Relaxed surfaces of LaTlMo2O8 (I-4)

Miller indices refer to the conventional cell with roughly a = 5.5 Å, c = 12.4 Å. A slab's termination, or an adsorbate's site, needn't be the most stable one. Unless it was free, the lattice is the bulk crystal's, which may come from another functional.

A (112) slab (4 La, 8 Mo, 32 O and 4 Tl atoms), relaxed in r2SCAN with the first 20 atoms held:
48
Lattice="7.2013 0 0 0 7.8042 0 0 0 28.9378" pbc="T T F"
O 6.069 1.476 12.266
O 3.33 0.587 12.688
La 0.858 0 12.851
Mo 4.459 1.951 12.851
Mo 0.858 3.902 12.851
Tl 4.459 5.853 12.851
O 1.771 5.4 13.112
O 1.473 2.405 13.574
O 6.484 4.177 13.617
O 5.993 7.529 14.379
O 4.591 2.426 14.559
O 1.73 7.217 15.17
O 3.955 5.379 15.546
O 1.216 4.489 15.967
Mo 5.945 0 16.13
Tl 2.344 1.951 16.13
La 5.945 3.902 16.13
Mo 2.344 5.853 16.13
O 6.858 1.497 16.392
O 6.56 6.307 16.854
O 1.965 0.167 7.889
O 6.148 7.056 8.694
O 0.969 5.068 8.854
Tl 6.475 1.815 9.084
Mo 2.646 0.295 9.441
O 3.696 1.773 9.417
O 5.364 4.449 9.492
Mo 6.665 5.686 9.596
La 2.995 4.136 9.796
O 3.366 6.53 9.956
O 1.3 0.67 10.553
O 0.87 3.604 11.109
O 6.906 6.228 11.289
O 3.81 3.324 11.916
O 4.319 0.253 16.813
O 4.025 3.653 17.634
O 2.423 6.318 17.84
O 6.768 3.386 18.427
O 1.695 1.169 18.998
O 6.1 0.579 19.079
La 3.806 0.075 19.191
Mo 0.088 1.921 19.362
Mo 3.69 3.928 19.369
O 1.979 3.962 19.618
Tl 0.089 5.695 19.64
O 4.377 5.528 19.898
O 4.238 2.454 20.168
O 0.038 2.276 21.014

A (100) slab (4 La, 8 Mo, 32 O and 4 Tl atoms), relaxed in r2SCAN:
48
Lattice="5.5184 0 0 0 12.105 0 0 0 26.5177" pbc="T T F"
O 4.965 3.908 7.878
O 3.422 6.998 8.127
O 2.048 4.47 8.36
O 1.426 1.803 8.51
Tl 5.247 8.69 8.72
Mo 0.218 3.04 9.103
Mo 2.522 5.929 9.164
La 2.796 0.326 9.564
O 4.428 1.9 9.691
O 1.026 6.805 9.722
O 2.166 10.192 10.397
O 0.523 4.051 10.575
O 3.483 5.537 10.637
O 4.805 11.234 10.599
O 4.186 8.25 11.109
O 1.32 1.007 11.261
Mo 2.825 9.199 11.733
La 5.512 6.115 11.824
Tl 2.888 3.208 11.857
Mo 0.003 0.019 11.951
O 1.588 8.089 12.333
O 4.223 0.92 12.744
O 3.418 10.249 13.034
O 0.833 11.156 13.164
O 1.926 5.103 13.354
O 4.86 4.197 13.484
O 4.055 6.972 13.773
O 1.172 2.036 14.185
Mo 2.756 6.072 14.567
La 2.766 0.062 14.693
Tl 5.39 9.261 14.661
Mo 5.452 3.147 14.785
O 1.439 7.059 15.257
O 4.091 2.198 15.408
O 3.473 5.181 15.918
O 2.237 10.104 15.943
O 4.795 11.589 15.88
O 0.594 4.14 16.121
O 1.733 0.752 16.795
O 3.85 7.953 16.826
La 5.482 6.378 16.954
Mo 2.541 9.093 17.415
Mo 0.237 11.982 17.354
Tl 3.031 2.638 17.798
O 1.334 7.855 18.008
O 0.711 10.523 18.157
O 4.856 0.945 18.39
O 3.313 9.961 18.639

A (101) slab (3 La, 6 Mo, 24 O and 3 Tl atoms), relaxed in r2SCAN with the first 21 atoms held:
36
Lattice="5.5184 0 0 -2.7592 6.6517 0 0 0 32.5786" pbc="T T F"
O -1.459 5.289 12.101
O 4.89 0.802 12.35
O 1.895 1.766 12.841
Mo 2.759 5.972 13.103
O 1.459 4.768 13.245
O 4.012 3.259 13.949
Mo 2.759 2.074 14.359
O -2.13 6.376 14.716
O 3.624 0.727 15.122
O 1.506 2.542 15.522
Tl 0 4.827 15.614
La 0 0.929 16.869
O 4.059 3 17.122
O 2.13 5.165 17.372
O -0.864 6.129 17.862
Mo 2.759 3.683 18.124
O 1.459 2.479 18.267
O 4.012 0.97 18.97
Mo 0 6.436 19.38
O 3.388 4.087 19.737
O 0.864 5.089 20.143
O 2.21 2.362 8.037
O 3.37 4.994 8.377
Tl -0.065 6.444 8.833
Mo 2.718 3.572 9.168
O 3.956 2.801 10.202
O 1.296 4.051 10.179
La -0.039 3.2 11.926
O 1.466 0.288 20.502
Tl -0.011 2.515 20.721
La 2.761 5.321 21.765
O 3.97 0.392 22.143
O 2.431 2.935 22.474
Mo 2.696 1.247 23.119
O 1.267 0.169 23.191
O 3.295 1.403 24.688

A (123) slab (5 La, 10 Mo, 40 O and 5 Tl atoms), relaxed in r2SCAN with the first 27 atoms held:
60
Lattice="7.2013 0 0 -2.1144 12.157 0 0 0 28.0339" pbc="T T F"
O 5.073 7.236 11.793
O 0.243 0.143 12.031
La 0.858 2.654 12.079
O 5.587 2.133 12.394
O 0.319 10.582 12.468
Mo 4.459 0.775 12.605
O 0.811 7.149 12.638
O 2.849 1.39 13.04
Mo -1.256 11.054 13.131
O 2.212 4.5 13.194
O 5.032 9.541 13.284
Tl 2.344 9.175 13.658
O 2.958 11.878 13.898
O 5.33 4.786 14.136
La -1.256 7.296 14.184
O 3.473 6.775 14.499
O 0.319 3.068 14.573
Mo 2.344 5.418 14.71
O -1.304 11.791 14.743
O 0.734 6.032 15.145
Mo 5.945 3.539 15.237
O 0.098 9.142 15.299
O 5.032 2.027 15.389
Tl 2.344 1.66 15.763
O 2.958 4.363 16.003
O 3.216 9.428 16.241
La 3.831 11.939 16.289
O 2.192 1.93 7.269
O 0.765 11.678 8.643
Mo 2.838 1.338 8.721
O 4.469 1.966 8.929
O 4.637 7.385 9.002
Tl 6.363 0.158 9.338
Tl 4.819 4.788 9.828
O 0.442 7.5 9.868
O 1.753 1.897 10.082
La 0.851 9.959 10.18
O -1.498 9.704 10.293
Mo 4.588 8.295 10.456
O 2.695 6.041 10.733
O 2.957 9.035 10.655
O 0.158 4.743 11.017
Mo 1.025 6.331 11.061
O 2.263 12.015 11.095
O 5.393 7.517 16.615
O 1.419 11.507 16.611
O 5.914 4.298 16.845
Mo 0.23 10.151 16.775
O -1.361 10.799 17.208
Mo 3.905 8.188 17.347
O 6.733 1.576 17.693
O 2.945 6.678 17.799
O 0.765 9.1 18.048
La 3.696 4.496 18.191
Tl 0.207 6.613 18.196
O 1.417 3.728 18.621
O 4.327 8.907 18.819
Mo -0.108 2.78 18.984
O 5.601 3.735 19.399
O 0.25 1.887 20.368
